Relaxed structures: Ge/In0.1875Al0.8125As0.4375P0.5625 on GaAs(110)

Each layer is strained to the substrate's lattice, and an alloy is one quasirandom cell.

A superlattice of the two layers (Al26As14Ge64In6P18), relaxed in r2SCAN:
128
Lattice="7.9917 0 0 0 11.302 0 0 0 31.8643" pbc="T T T"
Ge 2.002 4.265 0.913
Ge 5.993 4.276 0.913
Ge 2.007 9.932 0.93
Ge 5.987 9.935 0.904
Ge -0.001 0.053 0.968
Ge 3.999 0.062 0.992
Ge 0.003 5.684 1.007
Ge 3.996 5.707 0.964
Ge 0.001 1.534 2.935
Ge 3.994 7.183 2.933
Ge 3.996 1.537 2.951
Ge 2.001 2.955 2.972
Ge 5.992 2.953 2.965
Ge 0.003 7.179 2.953
Ge 1.997 8.604 2.973
Ge 5.996 8.598 2.952
Ge 3.997 0.105 4.941
Ge 7.991 0.109 4.935
Ge 3.996 5.762 4.935
Ge 1.997 4.348 4.977
Ge 5.995 4.348 4.97
Ge -0.001 5.763 4.954
Ge 1.997 9.997 4.974
Ge 5.995 9.992 4.965
Ge 3.997 1.519 6.94
Ge 7.989 1.517 6.942
Ge 3.996 7.173 6.94
Ge 1.997 2.931 6.971
Ge 5.993 2.933 6.964
Ge 7.991 7.171 6.956
Ge 1.996 8.586 6.967
Ge 5.994 8.587 6.973
Ge 3.996 0.111 8.939
Ge 7.99 0.112 8.949
Ge 3.996 5.759 8.937
Ge 1.999 4.344 8.972
Ge 5.991 4.344 8.965
Ge 7.99 5.756 8.953
Ge 1.998 10.002 8.96
Ge 5.991 9.997 8.981
Ge 3.994 1.513 10.94
Ge 7.99 1.533 10.943
Ge 0.001 7.18 10.942
Ge 3.992 7.162 10.939
Ge 2.002 2.94 10.981
Ge 5.987 2.937 10.97
Ge 2.001 8.584 10.952
Ge 5.988 8.58 10.99
Ge -0.001 0.124 12.932
Ge 3.993 0.1 12.932
Ge 3.995 5.771 12.95
Ge 7.99 5.789 12.942
Ge 1.981 10.004 12.943
Ge 1.982 4.361 12.988
Ge 6.006 4.376 12.959
Ge 6.008 10.008 12.996
Ge 4.005 1.526 14.899
Ge 1.957 2.85 14.928
Ge 6.025 2.87 14.886
Ge 4 7.191 14.933
Ge 1.96 8.519 14.885
Ge 7.968 1.403 15.003
Ge 7.988 7.065 15.02
Ge 6.032 8.547 14.986
As 1.928 9.845 16.929
In 4.072 0.018 16.988
As 1.934 4.085 17.048
As 6.06 4.057 17.032
Al 7.977 5.557 16.992
In 4.014 5.657 17.008
Al 7.913 11.223 16.999
P 6.064 9.738 17.053
Al 2.021 2.652 19.042
As 7.873 6.878 19.041
As 7.977 1.263 19.067
P 4.009 1.36 19.147
Al 5.97 2.695 19.09
In 2.008 8.364 19.072
Al 5.981 8.416 19.055
P 4.115 6.987 19.16
P 5.982 4.122 21.005
As 2.015 4.153 20.984
Al 7.933 5.47 21.014
Al 4.065 5.564 21.034
P 5.987 9.828 20.999
Al 4.013 11.219 21.027
P 2.01 9.906 21.085
Al 7.978 11.161 21.069
P 4.013 1.39 22.876
Al 1.978 2.641 22.922
Al 6.007 2.676 22.889
As 7.983 6.966 22.946
P 4.014 7.065 22.878
Al 2.027 8.375 22.883
Al 5.976 8.415 22.931
P 7.964 1.294 22.957
As 1.918 9.798 24.848
As 1.928 4.036 24.931
As 6.066 4.01 24.93
Al 7.977 5.512 24.931
P 6.071 9.717 24.928
Al 7.925 11.204 24.902
In 4.013 5.598 24.951
In 4.056 11.261 24.963
Al 5.985 8.433 26.939
As 7.977 1.263 26.965
Al 2.015 2.67 26.952
Al 5.976 2.71 27.004
As 7.873 6.877 26.956
In 2 8.381 27.013
P 4.008 1.378 27.073
P 4.114 6.999 27.066
P 5.976 4.114 28.918
As 2.021 4.154 28.888
Al 7.932 5.46 28.931
Al 4.063 5.556 28.943
P 5.979 9.835 28.873
P 2.016 9.917 29.023
Al 4.013 11.229 28.959
Al 7.977 11.168 28.984
P 7.981 1.364 30.847
P 4.006 7.015 30.835
As 7.987 7.037 30.815
Al 5.941 8.434 30.803
P 4.01 1.36 30.868
Al 2.005 2.696 30.863
Al 5.99 2.728 30.85
Al 2.056 8.42 30.85
